Relaxed surfaces of ScAg2Cd (Fm-3m)

Miller indices refer to the conventional cell with roughly a = 6.7 Å. A slab's termination, or an adsorbate's site, needn't be the most stable one. Unless it was free, the lattice is the bulk crystal's, which may come from another functional.

A (110) slab (8 Ag, 4 Cd and 4 Sc atoms), relaxed in r2SCAN:
16
Lattice="4.746 0 0 0 6.7118 0 0 0 22.0189" pbc="T T F"
Ag 2.373 1.681 7.347
Ag 2.373 5.031 7.347
Cd 0 3.356 7.539
Sc 0 0 7.629
Sc 2.373 3.356 9.656
Cd 2.373 0 9.757
Ag 0 1.642 9.962
Ag 0 5.07 9.962
Ag 2.373 1.714 12.057
Ag 2.373 4.998 12.057
Cd 0 3.356 12.262
Sc 0 0 12.363
Sc 2.373 3.356 14.39
Cd 2.373 0 14.48
Ag 0 1.675 14.672
Ag 0 5.037 14.672

A (110) slab with CO added as an adsorbate (16 Ag, 1 C, 8 Cd, 1 O and 8 Sc atoms), relaxed in r2SCAN with the first 16 atoms held:
34
Lattice="4.746 6.7118 0 -4.746 6.7118 0 0 0 22.0189" pbc="T T F"
Ag -2.373 5.031 6.097
Ag 2.373 5.031 6.097
Ag -2.373 8.393 6.097
Ag 2.373 8.393 6.097
Cd 0 3.356 6.289
Cd 0 10.068 6.289
Sc 0 0 6.379
Sc 0 6.712 6.379
Sc -2.373 3.356 8.406
Sc 2.373 3.356 8.406
Cd -2.373 6.712 8.507
Cd 2.373 6.712 8.507
Ag 0 1.642 8.712
Ag 0 5.07 8.712
Ag 0 8.354 8.712
Ag 0 11.781 8.712
Ag -2.32 8.449 10.818
Ag 2.409 8.455 10.8
Ag -2.336 4.936 10.853
Ag 2.43 4.937 10.862
Cd 0.057 3.35 10.985
Sc 0.037 6.719 11.025
Cd 0.046 10.058 10.983
Sc -4.71 6.754 11.139
Cd 2.304 6.673 13.132
Cd -2.369 6.671 13.155
Sc -1.999 3.195 13.31
Ag -0.003 8.458 13.345
Ag 0.009 11.546 13.349
Sc 2.1 3.223 13.365
Ag -0.047 5.331 13.405
Ag -0.054 0.999 13.806
C -0.128 3.218 14.344
O 0.96 3.275 15.033

A (110) slab with CO added as an adsorbate (16 Ag, 1 C, 8 Cd, 1 O and 8 Sc atoms), relaxed in r2SCAN with the first 16 atoms held:
34
Lattice="4.746 6.7118 0 -4.746 6.7118 0 0 0 22.0189" pbc="T T F"
Ag -2.373 5.031 6.097
Ag 2.373 5.031 6.097
Ag -2.373 8.393 6.097
Ag 2.373 8.393 6.097
Cd 0 3.356 6.289
Cd 0 10.068 6.289
Sc 0 0 6.379
Sc 0 6.712 6.379
Sc -2.373 3.356 8.406
Sc 2.373 3.356 8.406
Cd -2.373 6.712 8.507
Cd 2.373 6.712 8.507
Ag 0 1.642 8.712
Ag 0 5.07 8.712
Ag 0 8.354 8.712
Ag 0 11.781 8.712
Ag -2.371 4.994 10.782
Ag 2.375 5.019 10.786
Ag -2.371 8.398 10.806
Ag 2.375 8.437 10.8
Cd 0.015 3.364 11.024
Cd -0.011 10.076 11.024
Sc -0.001 6.697 11.133
Sc 0.004 13.41 11.133
Sc -2.371 3.394 13.128
Sc 2.375 3.383 13.143
Cd -2.371 6.695 13.237
Cd 2.375 6.757 13.215
Ag 0.003 1.675 13.421
Ag 0.001 8.386 13.421
Ag 0.02 5.059 13.498
Ag -0.016 11.772 13.498
C 2.376 4.272 15.196
O 2.377 4.642 16.285

A (110) slab (16 Ag, 8 Cd and 8 Sc atoms), relaxed in r2SCAN with the first 16 atoms held:
32
Lattice="4.746 6.7118 0 -4.746 6.7118 0 0 0 22.0189" pbc="T T F"
Ag -2.373 5.031 6.097
Ag 2.373 5.031 6.097
Ag -2.373 8.393 6.097
Ag 2.373 8.393 6.097
Cd 0 3.356 6.289
Cd 0 10.068 6.289
Sc 0 0 6.379
Sc 0 6.712 6.379
Sc -2.373 3.356 8.406
Sc 2.373 3.356 8.406
Cd -2.373 6.712 8.507
Cd 2.373 6.712 8.507
Ag 0 1.642 8.712
Ag 0 5.07 8.712
Ag 0 8.354 8.712
Ag 0 11.781 8.712
Ag -2.376 5 10.809
Ag 2.366 5 10.811
Ag -2.376 8.423 10.809
Ag 2.364 8.424 10.809
Cd -0.007 3.351 11.013
Cd -0.007 10.072 11.01
Sc -0.006 6.71 11.113
Sc 4.74 6.711 11.114
Sc 2.364 3.356 13.143
Sc 2.361 10.071 13.143
Cd -2.38 6.711 13.235
Cd 2.361 6.712 13.235
Ag -0.011 1.673 13.43
Ag -0.009 5.036 13.427
Ag -0.01 8.39 13.424
Ag -0.013 11.75 13.428
